Relaxed structures from a DFT study of the etch step *WO + *Cl → WOCl(g) (the W is an adatom, and takes Cl from the terrace) on W(110) with 0.9 Cl per nm² on its terrace

They can include metastable forms and reference structures, such as a clean host or a free molecule. Learned potentials proposed many of the starting structures, and made any amorphous part.

A slab (1 Cl, 1 O and 65 W atoms), relaxed in r2SCAN+rVV10 with the first 32 atoms held:
67
Lattice="10.9511 0 0 -3.6504 10.3248 0 0 0 22.5" pbc="T T F"
W 0.913 1.291 6
W 3.65 1.291 6
W 6.388 1.291 6
W 9.126 1.291 6
W 0 3.872 6
W 2.738 3.872 6
W 5.475 3.872 6
W 8.213 3.872 6
W -0.913 6.453 6
W 1.825 6.453 6
W 4.563 6.453 6
W 7.301 6.453 6
W -1.825 9.034 6
W 0.913 9.034 6
W 3.65 9.034 6
W 6.388 9.034 6
W 0 0 8.235
W 2.738 0 8.235
W 5.476 0 8.235
W 8.213 0 8.235
W -0.913 2.581 8.235
W 1.825 2.581 8.235
W 4.563 2.581 8.235
W 7.301 2.581 8.235
W -1.825 5.162 8.235
W 0.913 5.162 8.235
W 3.65 5.162 8.235
W 6.388 5.162 8.235
W -2.738 7.744 8.235
W 0 7.744 8.235
W 2.738 7.744 8.235
W 5.475 7.744 8.235
W 2.716 3.851 10.447
W 0.916 1.288 10.493
W 3.665 1.287 10.473
W 6.394 1.289 10.474
W 9.124 1.297 10.473
W -0.011 3.872 10.47
W 5.469 3.87 10.481
W 8.192 3.886 10.49
W 1.824 6.444 10.475
W 4.578 6.44 10.472
W 7.298 6.45 10.476
W -0.914 6.451 10.477
W -1.818 9.034 10.495
W 0.92 9.033 10.485
W 3.662 9.04 10.471
W 6.406 9.061 10.451
W 8.191 0.001 12.647
W 10.895 0.036 12.65
W -0.908 2.586 12.632
W 1.827 2.595 12.613
W 4.562 2.556 12.626
W 7.296 2.576 12.636
W -1.82 5.182 12.638
W -2.696 7.726 12.645
W 0.071 7.719 12.647
W 5.478 7.768 12.641
W 1.816 10.295 12.648
W 2.768 0 12.683
W 3.633 5.132 12.657
W 0.898 5.177 12.65
W 2.767 7.726 12.702
W 6.405 5.144 12.863
W 4.616 6.424 14.593
Cl -2.417 9.434 14.564
O 6.101 5.377 14.832

A slab (1 Cl, 1 O and 65 W atoms), relaxed in r2SCAN+rVV10 with the first 32 atoms held:
67
Lattice="10.9511 0 0 -3.6504 10.3248 0 0 0 22.5" pbc="T T F"
W 0.913 1.291 6
W 3.65 1.291 6
W 6.388 1.291 6
W 9.126 1.291 6
W 0 3.872 6
W 2.738 3.872 6
W 5.475 3.872 6
W 8.213 3.872 6
W -0.913 6.453 6
W 1.825 6.453 6
W 4.563 6.453 6
W 7.301 6.453 6
W -1.825 9.034 6
W 0.913 9.034 6
W 3.65 9.034 6
W 6.388 9.034 6
W 0 0 8.235
W 2.738 0 8.235
W 5.476 0 8.235
W 8.213 0 8.235
W -0.913 2.581 8.235
W 1.825 2.581 8.235
W 4.563 2.581 8.235
W 7.301 2.581 8.235
W -1.825 5.162 8.235
W 0.913 5.162 8.235
W 3.65 5.162 8.235
W 6.388 5.162 8.235
W -2.738 7.744 8.235
W 0 7.744 8.235
W 2.738 7.744 8.235
W 5.475 7.744 8.235
W 2.721 3.856 10.44
W 6.397 9.055 10.44
W 0.911 1.291 10.482
W 3.659 1.284 10.486
W 6.391 1.301 10.466
W 9.122 1.298 10.478
W -0.008 3.873 10.478
W 5.467 3.874 10.482
W 8.192 3.887 10.49
W -0.921 6.447 10.466
W 1.82 6.45 10.487
W 4.576 6.444 10.477
W 7.296 6.461 10.482
W -1.816 9.029 10.486
W 0.92 9.029 10.495
W 3.652 9.04 10.487
W 2.688 0.036 12.647
W 8.211 0.019 12.635
W 1.826 2.588 12.623
W 4.557 2.555 12.628
W 7.287 2.572 12.632
W 10.028 2.589 12.639
W -1.821 5.179 12.632
W 0.894 5.158 12.635
W -2.715 7.758 12.628
W 7.294 10.322 12.623
W 5.475 0.006 12.677
W 3.62 5.141 12.669
W -0.006 7.743 12.677
W 2.802 7.698 12.719
W 5.486 7.78 12.668
W 6.411 5.146 12.859
W 4.644 6.397 14.614
Cl 1.454 8.652 14.597
O 6.126 5.348 14.833

A slab (1 Cl, 1 O and 65 W atoms), relaxed in r2SCAN+rVV10 with the first 32 atoms held:
67
Lattice="10.9511 0 0 -3.6504 10.3248 0 0 0 22.5" pbc="T T F"
W 0.913 1.291 6
W 3.65 1.291 6
W 6.388 1.291 6
W 9.126 1.291 6
W 0 3.872 6
W 2.738 3.872 6
W 5.475 3.872 6
W 8.213 3.872 6
W -0.913 6.453 6
W 1.825 6.453 6
W 4.563 6.453 6
W 7.301 6.453 6
W -1.825 9.034 6
W 0.913 9.034 6
W 3.65 9.034 6
W 6.388 9.034 6
W 0 0 8.235
W 2.738 0 8.235
W 5.476 0 8.235
W 8.213 0 8.235
W -0.913 2.581 8.235
W 1.825 2.581 8.235
W 4.563 2.581 8.235
W 7.301 2.581 8.235
W -1.825 5.162 8.235
W 0.913 5.162 8.235
W 3.65 5.162 8.235
W 6.388 5.162 8.235
W -2.738 7.744 8.235
W 0 7.744 8.235
W 2.738 7.744 8.235
W 5.475 7.744 8.235
W 2.716 3.853 10.443
W 6.402 9.058 10.439
W 0.908 1.292 10.475
W 3.655 1.282 10.484
W 6.392 1.286 10.477
W 9.12 1.298 10.474
W -0.014 3.875 10.478
W 5.466 3.866 10.479
W 8.193 3.879 10.485
W 1.823 6.447 10.482
W 4.578 6.441 10.467
W -0.91 6.452 10.496
W 7.302 6.456 10.496
W -1.81 9.028 10.492
W 0.931 9.028 10.479
W 3.662 9.037 10.476
W 0 0.001 12.617
W 2.735 0.015 12.636
W 8.194 0.011 12.646
W -0.913 2.597 12.637
W 1.83 2.582 12.621
W 4.576 2.559 12.627
W 7.298 2.578 12.635
W 0.95 5.141 12.649
W 8.172 7.806 12.647
W 1.822 10.292 12.645
W -1.8 5.139 12.673
W 3.636 5.142 12.66
W 0.053 7.746 12.695
W 2.746 7.714 12.698
W 5.482 7.778 12.652
W 6.393 5.128 12.851
W 4.648 6.422 14.596
Cl -1.511 6.855 14.555
O 6.145 5.378 14.819

A molecule (1 Cl, 1 O and 1 W atoms, net moment 3 μB), relaxed in r2SCAN+rVV10:
3
pbc="F F F"
W -0.431 -0.162 0.17
O -0.582 -1.291 -1.077
Cl 1.013 1.453 0.908

A slab (1 Cl, 1 O and 65 W atoms), relaxed in r2SCAN+rVV10 with the first 32 atoms held:
67
Lattice="10.9511 0 0 -3.6504 10.3248 0 0 0 22.5" pbc="T T F"
W 0.913 1.291 6
W 3.65 1.291 6
W 6.388 1.291 6
W 9.126 1.291 6
W 0 3.872 6
W 2.738 3.872 6
W 5.475 3.872 6
W 8.213 3.872 6
W -0.913 6.453 6
W 1.825 6.453 6
W 4.563 6.453 6
W 7.301 6.453 6
W -1.825 9.034 6
W 0.913 9.034 6
W 3.65 9.034 6
W 6.388 9.034 6
W 0 0 8.235
W 2.738 0 8.235
W 5.476 0 8.235
W 8.213 0 8.235
W -0.913 2.581 8.235
W 1.825 2.581 8.235
W 4.563 2.581 8.235
W 7.301 2.581 8.235
W -1.825 5.162 8.235
W 0.913 5.162 8.235
W 3.65 5.162 8.235
W 6.388 5.162 8.235
W -2.738 7.744 8.235
W 0 7.744 8.235
W 2.738 7.744 8.235
W 5.475 7.744 8.235
W 3.635 1.265 10.438
W 7.32 6.476 10.438
W 0.905 1.293 10.478
W 6.382 1.295 10.484
W 9.113 1.3 10.487
W -0.002 3.873 10.476
W 2.739 3.865 10.482
W 5.466 3.878 10.475
W 8.207 3.877 10.484
W -0.904 6.449 10.478
W 1.845 6.439 10.494
W 4.569 6.454 10.482
W -1.824 9.033 10.483
W 0.919 9.028 10.478
W 3.648 9.035 10.476
W 6.383 9.041 10.478
W 2.741 0.005 12.616
W 8.212 -0.001 12.637
W 10.949 0.002 12.64
W 4.55 2.548 12.632
W -0.913 2.583 12.637
W 1.809 2.582 12.626
W -1.806 5.161 12.636
W 0.91 5.162 12.646
W 6.415 5.186 12.632
W 0 7.744 12.644
W 2.737 7.747 12.645
W 8.21 7.739 12.616
W 5.47 7.758 12.626
W 1.833 10.307 12.636
W 7.305 2.578 12.778
W 3.62 5.184 12.899
W 5.429 3.904 14.602
O 3.921 4.971 14.836
Cl 7.252 2.616 15.407

A slab (1 Cl, 1 O and 65 W atoms), relaxed in r2SCAN+rVV10 with the first 32 atoms held:
67
Lattice="10.9511 0 0 -3.6504 10.3248 0 0 0 22.5" pbc="T T F"
W 0.913 1.291 6
W 3.65 1.291 6
W 6.388 1.291 6
W 9.126 1.291 6
W 0 3.872 6
W 2.738 3.872 6
W 5.475 3.872 6
W 8.213 3.872 6
W -0.913 6.453 6
W 1.825 6.453 6
W 4.563 6.453 6
W 7.301 6.453 6
W -1.825 9.034 6
W 0.913 9.034 6
W 3.65 9.034 6
W 6.388 9.034 6
W 0 0 8.235
W 2.738 0 8.235
W 5.476 0 8.235
W 8.213 0 8.235
W -0.913 2.581 8.235
W 1.825 2.581 8.235
W 4.563 2.581 8.235
W 7.301 2.581 8.235
W -1.825 5.162 8.235
W 0.913 5.162 8.235
W 3.65 5.162 8.235
W 6.388 5.162 8.235
W -2.738 7.744 8.235
W 0 7.744 8.235
W 2.738 7.744 8.235
W 5.475 7.744 8.235
W 2.721 3.842 10.443
W 0.908 1.287 10.483
W 3.653 1.288 10.489
W 6.375 1.296 10.492
W 9.122 1.288 10.479
W -0.007 3.873 10.47
W 5.452 3.858 10.471
W 8.214 3.866 10.468
W -0.909 6.452 10.47
W 1.825 6.459 10.472
W 4.587 6.467 10.47
W 7.302 6.487 10.458
W -1.817 9.042 10.484
W 0.918 9.038 10.479
W 3.674 9.022 10.503
W 6.391 9.046 10.473
W 2.741 0.007 12.641
W 5.476 0.012 12.644
W 1.814 2.583 12.607
W 7.336 2.576 12.642
W 10.034 2.576 12.644
W 6.468 5.142 12.601
W -1.794 5.156 12.643
W 0.875 5.172 12.646
W 3.575 5.162 12.591
W 0.005 7.745 12.642
W 8.208 7.743 12.61
W 2.692 7.753 12.647
W 4.567 10.316 12.649
W 7.283 10.304 12.637
W 4.574 2.626 12.787
W 5.465 7.708 12.923
W 5.009 5.365 14.616
O 5.236 7.214 14.823
Cl 4.782 3.126 15.43

A slab (1 Cl, 1 O and 65 W atoms), relaxed in r2SCAN+rVV10 with the first 32 atoms held:
67
Lattice="10.9511 0 0 -3.6504 10.3248 0 0 0 22.5" pbc="T T F"
W 0.913 1.291 6
W 3.65 1.291 6
W 6.388 1.291 6
W 9.126 1.291 6
W 0 3.872 6
W 2.738 3.872 6
W 5.475 3.872 6
W 8.213 3.872 6
W -0.913 6.453 6
W 1.825 6.453 6
W 4.563 6.453 6
W 7.301 6.453 6
W -1.825 9.034 6
W 0.913 9.034 6
W 3.65 9.034 6
W 6.388 9.034 6
W 0 0 8.235
W 2.738 0 8.235
W 5.476 0 8.235
W 8.213 0 8.235
W -0.913 2.581 8.235
W 1.825 2.581 8.235
W 4.563 2.581 8.235
W 7.301 2.581 8.235
W -1.825 5.162 8.235
W 0.913 5.162 8.235
W 3.65 5.162 8.235
W 6.388 5.162 8.235
W -2.738 7.744 8.235
W 0 7.744 8.235
W 2.738 7.744 8.235
W 5.475 7.744 8.235
W 6.413 9.075 10.422
W 0.918 1.296 10.481
W 3.657 1.277 10.48
W 6.387 1.287 10.479
W 9.118 1.307 10.481
W 2.725 3.849 10.454
W -0.009 3.877 10.484
W 5.467 3.862 10.478
W 8.196 3.883 10.489
W 1.831 6.45 10.5
W 4.551 6.437 10.479
W -0.917 6.455 10.471
W 7.298 6.466 10.477
W -1.812 9.032 10.48
W 0.931 9.02 10.489
W 3.655 9.036 10.483
W 0.001 0.008 12.608
W 8.198 0.04 12.644
W 1.825 2.569 12.621
W 4.571 2.568 12.634
W 10.035 2.58 12.647
W 0.852 5.142 12.626
W -0.003 7.725 12.641
W 5.541 7.84 12.586
W -0.905 10.315 12.641
W 1.837 10.286 12.647
W 7.292 2.584 12.655
W 3.634 5.088 12.654
W 9.099 5.161 12.65
W -2.712 7.731 12.654
W 6.341 5.168 12.764
W 2.757 7.711 12.777
O 3.162 6.347 14.328
W 5.047 6.541 14.617
Cl 6.338 6.854 16.443
